CoPTe (Pca21)

The starting structure is a guess, made by putting other elements into a known structure and scaling its cell.

How was it computed?
r2SCAN: meta-GGA DFT (VASP), gave the structure
G0W0@r2SCAN: many-body GW (VASP), at the r2SCAN geometry
PBEsol: plane-wave DFT (VASP), relaxed for itself

Computing times, on virtual CPUs of a shared Intel Xeon server
Method | k-points | One run
r2SCAN (VASP) | 4×4×4 | not given
r2SCAN (GPAW) | 4×4×4 | 8.6 min on 8 CPUs
PBEsol (VASP) | 4×4×4 | not given
mBEEF (VASP) | 4×4×4 | not given
HSE06 (VASP) | 3×3×3 | not given
G0W0@r2SCAN (VASP) | 3×3×3 | not given
One run is the wall time to compute the 12-atom cell from scratch, at fixed geometry with those k-points, plus any analysis of its bands, orbitals and charges, which differs between methods. Semilocal runs correct the energies, forces and stresses of HSE06 (VASP) for a coarse k-mesh, and a single run's time leaves them out.

The G0W0@r2SCAN gap is rough, as its basis and k-mesh aren't fully converged. The properties listed below are for a state with no moment on Co. Spin-orbit coupling is left out of the properties listed below, though the crystal holds Te. The formation energy's elemental references include orthorhombic P.

Where are the atoms?
{"space_group": "Pca21 (No. 29)", "abc_angstrom": [5.836, 5.86, 5.841], "angles": [90, 90, 90], "sites": [["P", "4a", 0.1271, 0.615, 0.1261], ["Co", "4a", 0.0196, 0.7218, 0.4924], ["Te", "4a", 0.1191, 0.1393, 0.3781]]}

What does the calculation predict?
Band gap (eV): r2SCAN gives 0.49, G0W0@r2SCAN gives 1.14, PBEsol gives 0.19
Formation energy (eV/atom): r2SCAN gives −0.248, PBEsol gives −0.370
Volume per atom (Å³): r2SCAN gives 16.65, PBEsol gives 16.11
Bulk modulus (GPa): PBEsol gives 139

In r2SCAN the gap is indirect; the valence edge is mainly Te p and Co d; the conduction edge is mainly Co d. The machine-learned potential SevenNet-0 disagrees on the bulk modulus, giving 99 GPa. evGW0@r2SCAN in the program VASP has no result, as its cycles of GW didn't settle.

What is known of its stability?
At 0 K, PBEsol finds no imaginary vibration at the zone centre.